Relaxed structures: Cmcm Nb2B3(010) on P6/mmm TaB2(10-11)

5 cells of Nb2B3(010) on 4 of TaB2(10-11), with [001] along [1-210]; the film is strained by +3.0% and −1.3% in the plane and −0.4% along its normal. The learned potential PET-MAD placed the film on the substrate, for up to three pairs of terminations. DFT then relaxed up to 6 Å on each side of the interface, with the rest of the substrate held and the rest of the film rigid, and the same atoms of each slab alone.

The interface (108 B, 40 Nb and 24 Ta atoms), relaxed in r2SCAN+rVV10:
172
Lattice="3.082 0 0 0 17.0093 0 0 0 44.8" pbc="T T F"
B 0.002 1.838 7.155
B 1.543 6.091 7.155
B 0.002 10.343 7.155
B 1.543 14.595 7.155
B 1.542 2.491 7.43
B 0.001 6.744 7.43
B 1.542 10.996 7.43
B 0.001 15.248 7.43
Ta 1.542 0.058 7.561
Ta 0.001 4.311 7.561
Ta 1.542 8.563 7.561
Ta 0.001 12.815 7.561
B 1.542 3.587 9.196
B 0.001 7.839 9.196
B 1.542 12.091 9.196
B 0.001 16.344 9.196
Ta 0.002 1.771 9.552
Ta 1.542 6.023 9.552
Ta 0.002 10.276 9.552
Ta 1.542 14.528 9.552
B 0 4.177 9.875
B 1.541 8.43 9.875
B 0 12.682 9.875
B 1.541 16.934 9.875
B 1.541 1.073 11.266
B 0 5.325 11.266
B 1.541 9.577 11.266
B 0 13.829 11.266
Ta 1.541 3.482 11.608
Ta 0 7.734 11.608
Ta 1.541 11.986 11.608
Ta 0 16.238 11.608
B 0 1.632 11.957
B 1.541 5.884 11.957
B 0 10.136 11.957
B 1.541 14.389 11.957
B 0 2.749 13.342
B 1.541 7.001 13.342
B 0 11.253 13.342
B 1.541 15.506 13.342
Ta 1.541 0.91 13.689
Ta 0 5.152 13.675
Ta 1.541 9.418 13.683
Ta 0 13.666 13.653
B 1.541 3.313 14.045
B 1.541 11.808 14.032
B 0 16.078 14.03
B 0 7.559 14.052
B 1.541 4.45 15.428
B 3.082 8.717 15.427
B 1.541 12.959 15.38
B 3.082 0.19 15.459
Ta 1.54 15.37 15.715
Ta 0 2.554 15.772
Ta 1.54 6.858 15.795
Ta 3.082 11.116 15.79
B 3.082 13.535 16.031
B 0 5.031 16.131
B 1.54 9.294 16.134
B 1.54 0.734 16.158
B 3.081 14.649 17.542
B 1.54 1.875 17.599
Ta 1.541 4.274 17.723
B 3.082 6.143 17.697
Ta 3.081 8.583 17.746
Ta 1.54 12.904 17.667
B 1.54 10.434 17.814
Ta 3.081 0.017 17.882
B 1.54 15.221 18.019
B 3.081 2.45 18.231
B 1.54 6.749 18.298
B 3.08 11.109 18.254
Nb 1.538 1.865 20.054
Nb 1.536 11.752 20.225
Nb 1.537 15.247 20.236
Nb 1.535 5.188 20.3
Nb 1.536 8.381 20.269
B 3.078 0.018 20.889
B 3.077 13.536 21.018
B 3.077 3.471 21.061
B 3.076 6.774 21.145
B 3.077 10.109 21.088
B 1.536 0.028 21.809
B 1.536 3.427 21.922
B 1.536 10.146 21.943
B 1.536 13.529 21.895
B 1.536 6.778 22.012
Nb 3.077 1.699 22.79
Nb 3.077 15.299 22.806
Nb 3.077 5.074 22.909
Nb 3.077 8.487 22.884
Nb 3.077 11.856 22.862
B 1.536 3.36 23.736
B 1.536 13.583 23.72
B 1.536 17.005 23.678
B 1.536 6.788 23.778
B 1.536 10.175 23.753
B 3.077 3.357 24.623
B 3.077 10.183 24.637
B 3.077 13.588 24.61
B 3.077 16.999 24.587
B 3.077 6.781 24.651
Nb 1.536 1.675 25.501
Nb 1.536 5.077 25.501
Nb 1.536 8.479 25.501
Nb 1.536 11.881 25.501
Nb 1.536 15.283 25.501
B 3.077 3.377 26.417
B 3.077 6.779 26.417
B 3.077 10.18 26.417
B 3.077 13.582 26.417
B 3.077 16.984 26.417
B 1.536 3.377 27.377
B 1.536 6.779 27.377
B 1.536 10.181 27.377
B 1.536 13.582 27.377
B 1.536 16.984 27.377
Nb 3.077 1.676 28.09
Nb 3.077 5.078 28.09
Nb 3.077 8.48 28.09
Nb 3.077 11.882 28.09
Nb 3.077 15.284 28.09
Nb 1.536 3.377 29.951
Nb 1.536 6.779 29.951
Nb 1.536 10.181 29.951
Nb 1.536 13.583 29.951
Nb 1.536 16.985 29.951
B 3.077 1.676 30.663
B 3.077 5.078 30.663
B 3.077 8.48 30.663
B 3.077 11.882 30.663
B 3.077 15.284 30.663
B 1.536 1.676 31.623
B 1.536 5.078 31.623
B 1.536 8.479 31.623
B 1.536 11.881 31.623
B 1.536 15.283 31.623
Nb 3.077 3.376 32.54
Nb 3.077 6.778 32.54
Nb 3.077 10.18 32.54
Nb 3.077 13.582 32.54
Nb 3.077 16.984 32.54
B 1.535 1.674 33.403
B 1.535 5.076 33.403
B 1.535 8.478 33.403
B 1.535 11.88 33.403
B 1.535 15.282 33.403
B 3.076 1.674 34.295
B 3.076 5.075 34.295
B 3.076 8.477 34.295
B 3.076 11.879 34.295
B 3.076 15.281 34.295
Nb 1.536 3.374 35.17
Nb 1.536 6.776 35.17
Nb 1.536 10.178 35.17
Nb 1.536 13.58 35.17
Nb 1.536 16.982 35.17
B 3.078 1.673 36.086
B 3.078 5.075 36.086
B 3.078 8.477 36.086
B 3.078 11.879 36.086
B 3.078 15.281 36.086
B 1.538 1.672 37.02
B 1.538 5.074 37.02
B 1.538 8.476 37.02
B 1.538 11.877 37.02
B 1.538 15.279 37.02
Nb 3.079 3.376 37.702
Nb 3.079 6.778 37.702
Nb 3.079 10.18 37.702
Nb 3.079 13.582 37.702
Nb 3.079 16.983 37.702

The strained slab of Cmcm Nb2B3(010) alone (60 B and 40 Nb atoms), relaxed in r2SCAN+rVV10:
100
Lattice="3.082 0 0 0 17.0093 0 0 0 30.72" pbc="T T F"
Nb 1.531 1.664 6.658
Nb 1.531 5.066 6.658
Nb 1.531 8.468 6.658
Nb 1.531 11.87 6.658
Nb 1.531 15.271 6.658
B 3.072 3.365 7.335
B 3.072 6.766 7.335
B 3.072 10.168 7.335
B 3.072 13.57 7.335
B 3.072 16.972 7.335
B 1.53 3.365 8.242
B 1.53 6.767 8.242
B 1.531 10.168 8.242
B 1.53 13.57 8.242
B 1.53 16.972 8.242
Nb 3.071 1.664 9.186
Nb 3.071 5.066 9.186
Nb 3.071 8.467 9.186
Nb 3.071 11.869 9.186
Nb 3.071 15.271 9.186
B 1.53 3.365 10.075
B 1.53 6.767 10.075
B 1.53 10.168 10.075
B 1.53 13.57 10.075
B 1.53 16.972 10.075
B 3.071 3.365 10.958
B 3.071 6.767 10.958
B 3.071 10.168 10.958
B 3.071 13.57 10.958
B 3.071 16.972 10.958
Nb 1.53 1.664 11.842
Nb 1.53 5.066 11.842
Nb 1.53 8.467 11.842
Nb 1.53 11.869 11.842
Nb 1.53 15.271 11.842
B 3.072 3.365 12.758
B 3.072 6.767 12.758
B 3.072 10.169 12.758
B 3.072 13.571 12.758
B 3.072 16.973 12.758
B 1.53 3.365 13.717
B 1.53 6.767 13.717
B 1.53 10.169 13.717
B 1.53 13.571 13.717
B 1.53 16.973 13.717
Nb 3.071 1.665 14.43
Nb 3.071 5.067 14.43
Nb 3.071 8.469 14.43
Nb 3.071 11.87 14.43
Nb 3.071 15.272 14.43
Nb 1.53 3.366 16.292
Nb 1.53 6.768 16.292
Nb 1.53 10.169 16.292
Nb 1.53 13.571 16.292
Nb 1.53 16.973 16.292
B 3.072 1.665 17.004
B 3.072 5.066 17.004
B 3.072 8.468 17.004
B 3.072 11.87 17.004
B 3.072 15.272 17.004
B 1.531 1.664 17.964
B 1.531 5.066 17.964
B 1.531 8.468 17.964
B 1.531 11.87 17.964
B 1.531 15.272 17.964
Nb 3.071 3.365 18.88
Nb 3.071 6.767 18.88
Nb 3.071 10.168 18.88
Nb 3.071 13.57 18.88
Nb 3.071 16.972 18.88
B 1.53 1.663 19.743
B 1.53 5.064 19.743
B 1.53 8.466 19.743
B 1.53 11.868 19.743
B 1.53 15.27 19.743
B 3.071 1.662 20.636
B 3.071 5.064 20.636
B 3.071 8.466 20.636
B 3.071 11.868 20.636
B 3.071 15.27 20.636
Nb 1.53 3.363 21.51
Nb 1.53 6.765 21.51
Nb 1.53 10.167 21.51
Nb 1.53 13.569 21.51
Nb 1.53 16.97 21.51
B 3.073 1.662 22.426
B 3.073 5.064 22.426
B 3.073 8.466 22.426
B 3.073 11.868 22.426
B 3.073 15.27 22.426
B 1.532 1.661 23.36
B 1.532 5.062 23.36
B 1.532 8.464 23.36
B 1.532 11.866 23.36
B 1.532 15.268 23.36
Nb 3.073 3.365 24.042
Nb 3.073 6.766 24.042
Nb 3.073 10.168 24.042
Nb 3.073 13.57 24.042
Nb 3.073 16.972 24.042
